Relaxed crystal structures

BaNiF4 (Cmc21), relaxed in r2SCAN+rVV10:
{"group": "Cmc2_1", "cell": {"a": 4.155, "b": 14.219, "c": 5.738}, "sites": [["Ba", "4a", 0, 0.8577, 0.463], ["Ni", "4a", 0, 0.4092, -0.006], ["F", "4a", 0, 0.3011, 0.2037], ["F", "4a", 0, 0.3267, 0.7252], ["F", "4a", 0, 0.4783, 0.2969], ["F", "4a", 0, 0.9178, -0.0062]]}

KFeF4 (Cmc21), relaxed in r2SCAN+rVV10:
{"group": "Cmc2_1", "cell": {"a": 3.936, "b": 14.897, "c": 5.884}, "sites": [["K", "4a", 0, 0.8396, 0.463], ["Fe", "4a", 0, 0.4152, 0.004], ["F", "4a", 0, 0.3117, 0.1836], ["F", "4a", 0, 0.3445, 0.745], ["F", "4a", 0, 0.4777, 0.3103], ["F", "4a", 0, 0.927, 0.0186]]}

KCuF4 (Cmc21), relaxed in r2SCAN+rVV10:
{"group": "Cmc2_1", "cell": {"a": 3.846, "b": 14.513, "c": 5.814}, "sites": [["K", "4a", 0, 0.8458, 0.463], ["Cu", "4a", 0, 0.4156, 0.0005], ["F", "4a", 0, 0.3122, 0.1806], ["F", "4a", 0, 0.3409, 0.7488], ["F", "4a", 0, 0.4802, 0.2973], ["F", "4a", 0, 0.9223, 0.0055]]}

KCuF4 (Cmc21), relaxed in HSE06+D3:
{"group": "Cmc2_1", "cell": {"a": 3.83, "b": 14.813, "c": 5.836}, "sites": [["K", "4a", 0, 0.8409, 0.463], ["Cu", "4a", 0, 0.4182, 0.0027], ["F", "4a", 0, 0.3153, 0.175], ["F", "4a", 0, 0.3472, 0.7494], ["F", "4a", 0, 0.4784, 0.3049], ["F", "4a", 0, 0.9245, 0.0101]]}

KCuF4 (C2/c), relaxed in r2SCAN+rVV10:
{"group": "C2/c", "cell": {"a": 13.137, "b": 5.087, "c": 5.089, "beta": 111.19}, "sites": [["K", "4e", 0, 0.2345, 0.25], ["Cu", "4c", 0.25, 0.25, 0], ["F", "8f", 0.1015, 0.306, 0.8417], ["F", "8f", 0.224, 0.068, 0.2926]]}

KCuF4 (P4/mbm), relaxed in r2SCAN+rVV10:
{"group": "P4/mbm", "cell": {"a": 5.124, "c": 6.152}, "sites": [["K", "2c", 0, 0.5, 0.5], ["Cu", "2a", 0, 0, 0], ["F", "4g", 0.319, 0.819, 0], ["F", "4e", 0, 0, 0.3006]]}

BaPdF4 (Cmc21), relaxed in r2SCAN+rVV10:
{"group": "Cmc2_1", "cell": {"a": 4.325, "b": 14.903, "c": 5.938}, "sites": [["Ba", "4a", 0, 0.8479, 0.458], ["Pd", "4a", 0, 0.408, 0.0072], ["F", "4a", 0, 0.2915, 0.2206], ["F", "4a", 0, 0.3282, 0.7089], ["F", "4a", 0, 0.4658, 0.3398], ["F", "4a", 0, 0.9122, 0.0111]]}

RbCuF4 (Cmcm), relaxed in r2SCAN+rVV10:
{"group": "Cmcm", "cell": {"a": 3.873, "b": 14.38, "c": 6.056}, "sites": [["Rb", "4c", 0, 0.3609, 0.25], ["Cu", "4c", 0, 0.0876, 0.25], ["F", "4a", 0, 0, 0], ["F", "4c", 0, 0.5789, 0.25], ["F", "8f", 0, 0.179, 0.0428]]}

RbFeF4 (Pbcm), relaxed in r2SCAN+rVV10:
{"group": "Pbcm", "cell": {"a": 6.108, "b": 7.621, "c": 7.678}, "sites": [["Rb", "4d", 0.4804, 0.2064, 0.25], ["Fe", "4a", 0, 0, 0], ["F", "4c", 0.0919, 0.25, 0], ["F", "4d", 0.0708, 0.5148, 0.25], ["F", "8e", 0.2893, 0.5596, 0.5471]]}

NaCuF4 (Cmc21), relaxed in r2SCAN+rVV10:
{"group": "Cmc2_1", "cell": {"a": 3.755, "b": 14.627, "c": 5.263}, "sites": [["Na", "4a", 0, 0.82, 0.45], ["Cu", "4a", 0, 0.4124, -0.0048], ["F", "4a", 0, 0.3076, 0.1928], ["F", "4a", 0, 0.3419, 0.7064], ["F", "4a", 0, 0.4773, 0.3095], ["F", "4a", 0, 0.9122, 0.0047]]}

NaCuF4 (P21), relaxed in r2SCAN+rVV10:
{"group": "P2_1", "cell": {"a": 7.288, "b": 5.214, "c": 7.616, "beta": 103.52}, "sites": [["Na", "2a", 0.1508, 0, 0.1098], ["Na", "2a", 0.3441, 0.4296, 0.8308], ["Cu", "2a", 0.0453, 0.9331, 0.6716], ["Cu", "2a", 0.4542, 0.431, 0.3305], ["F", "2a", 0.0601, 0.6337, 0.5333], ["F", "2a", 0.0548, 0.2093, 0.8261], ["F", "2a", 0.1308, 0.7286, 0.8717], ["F", "2a", 0.2019, 0.333, 0.319], ["F", "2a", 0.292, 1.028, 0.6569], ["F", "2a", 0.3857, 0.7253, 0.202], ["F", "2a", 0.4333, 0.2488, 0.1162], ["F", "2a", 0.4623, 0.6136, 0.5491]]}

BaCuF4 (Cmc21), relaxed in r2SCAN+rVV10:
{"group": "Cmc2_1", "cell": {"a": 4.503, "b": 13.733, "c": 5.454}, "sites": [["Ba", "4a", 0, 0.8668, 0.46], ["Cu", "4a", 0, 0.4042, -0.0199], ["F", "4a", 0, 0.3005, 0.2046], ["F", "4a", 0, 0.3204, 0.7086], ["F", "4a", 0, 0.4836, 0.2716], ["F", "4a", 0, 0.9273, -0.0265]]}

KCuF4 (I4/mcm), relaxed in HSE06+D3:
{"group": "I4/mcm", "cell": {"a": 5.732, "c": 11.153}, "sites": [["K", "4a", 0, 0, 0.25], ["Cu", "4d", 0, 0.5, 0], ["F", "16l", 0.1531, 0.6531, 0.1095]]}

KCuF4 (Pnma), relaxed in r2SCAN+rVV10:
{"group": "Pnma", "cell": {"a": 12.059, "b": 7.382, "c": 7.512}, "sites": [["K", "4c", 0.517, 0.25, 0.6245], ["K", "4c", 0.5296, 0.25, 0.1247], ["Cu", "8d", 0.2515, 0.0007, 0.1254], ["F", "8d", 0.2468, 0.0462, 0.3755], ["F", "4c", 0.2828, 0.25, 0.0826], ["F", "4c", 0.2788, 0.25, 0.6679], ["F", "8d", 0.4017, 0.9609, 0.1337], ["F", "8d", 0.1017, 0.0424, 0.1169]]}

KCuF4 (Pbcm), relaxed in r2SCAN+rVV10:
{"group": "Pbcm", "cell": {"a": 5.876, "b": 7.318, "c": 7.364}, "sites": [["K", "4d", 0.4874, 0.2003, 0.25], ["Cu", "4a", 0, 0, 0], ["F", "4c", 0.0989, 0.25, 0], ["F", "4d", 0.081, 0.5174, 0.25], ["F", "8e", 0.2946, 0.5609, 0.5514]]}
